Relaxed structures: Pbcn CaNb2O6(100) on Cmc21 Ge2ON2(100)

1 cell of CaNb2O6(100) on 1 of Ge2ON2(100), with [001] along [001]; the film is strained by +0.2% and −1.9% in the plane and +1.1% along its normal. The learned potential PET-MAD placed the film on the substrate, for up to three pairs of terminations. DFT then relaxed up to 6 Å on each side of the interface, with the rest of the substrate held and the rest of the film rigid, and the same atoms of each slab alone.

The interface (6 Ca, 16 Ge, 16 N, 12 Nb and 44 O atoms), relaxed in r2SCAN+rVV10:
94
Lattice="5.1091 0 0 0 5.7468 0 0 0 57.6" pbc="T T F"
O 0.435 4.367 7.202
Ge 0.078 4.793 8.742
N 0.788 0.758 9.287
Ge 2.536 0.788 9.347
N 3.388 5.006 9.29
N 3.384 2.188 9.998
N 0.767 3.687 10.133
Ge 0.056 2.041 10.375
Ge 2.555 3.785 10.372
O 0.404 1.449 11.994
O 3.014 4.27 11.998
Ge 0.016 1.98 13.624
Ge 2.571 3.767 13.624
N 3.332 2.127 13.912
N 0.777 3.62 13.912
N 0.777 0.747 14.744
N 3.332 5 14.744
Ge 2.571 0.894 15.032
Ge 0.016 4.853 15.032
O 3.016 1.419 16.653
O 0.462 4.328 16.653
Ge 2.571 0.894 18.274
Ge 0.016 4.853 18.274
N 0.777 0.747 18.562
N 3.332 5 18.562
N 3.332 2.127 19.395
N 0.777 3.62 19.395
Ge 0.016 1.98 19.683
Ge 2.571 3.767 19.683
O 0.476 1.475 21.302
O 2.984 4.293 21.307
Ge 0.008 1.936 22.935
Ge 2.602 3.723 22.93
N 3.33 2.075 23.179
N 0.814 3.556 23.296
N 0.826 0.704 24.012
N 3.343 4.999 24.014
Ge 0.004 4.874 24.229
Ge 2.612 0.927 24.481
O 2.983 1.387 26.036
Ca 2.947 1.379 28.276
O 2.116 5.303 29.271
O 4.688 0.608 29.395
O 1.577 2.539 29.547
O 4.052 3.245 29.472
Nb 2.617 4.07 30.439
Nb 0.083 1.876 30.532
O 3.544 2.185 31.716
O 0.973 3.741 31.662
O 0.977 0.837 31.916
O 3.524 5.048 31.873
Nb 2.629 1.151 33.067
Nb 0.066 4.716 33.067
O 4.114 0.448 34.064
O 1.558 5.41 34.061
O 2.067 2.376 34.236
O 4.622 3.482 34.239
Ca 0.31 1.648 35.576
Ca 2.861 4.213 35.576
O 3.659 2.378 36.918
O 1.105 3.485 36.91
O 1.613 0.451 37.087
O 4.166 5.408 37.09
Nb 3.098 1.148 38.08
Nb 0.542 4.708 38.081
O 4.752 0.817 39.263
O 2.193 5.039 39.261
O 2.196 2.166 39.465
O 4.749 3.689 39.461
Nb 0.545 1.833 40.646
Nb 3.097 4.023 40.645
O 4.168 2.536 41.636
O 1.614 3.323 41.637
O 1.107 0.611 41.815
O 3.659 5.248 41.813
Ca 2.868 1.34 43.153
Ca 0.309 4.519 43.151
O 4.624 0.605 44.494
O 2.067 5.254 44.49
O 1.556 2.541 44.659
O 4.109 3.318 44.658
Nb 0.073 1.84 45.649
Nb 2.62 4.014 45.653
O 3.53 2.151 46.813
O 0.964 3.684 46.859
O 0.966 0.803 47.017
O 3.511 4.985 47.075
Nb 2.631 1.092 48.161
Nb 0.074 4.665 48.292
O 4.109 0.436 49.173
O 2.163 2.346 49.337
O 1.478 5.496 49.274
O 4.694 3.456 49.497
Ca 0.387 1.605 50.292

The strained slab of Pbcn CaNb2O6(100) alone (6 Ca, 12 Nb and 36 O atoms), relaxed in r2SCAN+rVV10:
54
Lattice="5.1091 0 0 0 5.7468 0 0 0 35.84" pbc="T T F"
Ca 2.907 1.375 7.012
O 2.083 5.276 7.786
O 4.676 0.626 7.96
O 3.991 3.231 8.002
O 1.51 2.554 8.096
Nb 2.586 4.07 8.989
Nb 0.039 1.892 9.124
O 0.927 3.74 10.214
O 3.489 2.182 10.264
O 3.486 5.045 10.421
O 0.944 0.837 10.47
Nb 2.59 1.145 11.634
Nb 0.026 4.715 11.627
O 4.077 0.446 12.621
O 1.521 5.408 12.618
O 2.031 2.374 12.793
O 4.585 3.48 12.796
Ca 0.274 1.646 14.133
Ca 2.825 4.211 14.133
O 3.623 2.376 15.475
O 1.068 3.483 15.467
O 1.576 0.449 15.644
O 4.13 5.407 15.647
Nb 3.061 1.146 16.637
Nb 0.506 4.706 16.638
O 4.716 0.815 17.82
O 2.157 5.037 17.818
O 2.16 2.164 18.022
O 4.713 3.687 18.018
Nb 0.508 1.831 19.203
Nb 3.061 4.021 19.202
O 4.132 2.534 20.194
O 1.578 3.322 20.194
O 1.071 0.609 20.372
O 3.623 5.246 20.37
Ca 2.832 1.338 21.71
Ca 0.272 4.518 21.708
O 2.031 5.253 23.048
O 4.587 0.603 23.051
O 1.52 2.539 23.216
O 4.073 3.316 23.215
Nb 0.037 1.839 24.206
Nb 2.584 4.012 24.21
O 3.494 2.149 25.37
O 0.927 3.683 25.416
O 0.93 0.801 25.575
O 3.474 4.984 25.632
Nb 2.594 1.09 26.718
Nb 0.038 4.663 26.85
O 4.073 0.434 27.73
O 1.442 5.494 27.831
O 2.126 2.344 27.894
O 4.657 3.454 28.054
Ca 0.351 1.603 28.849
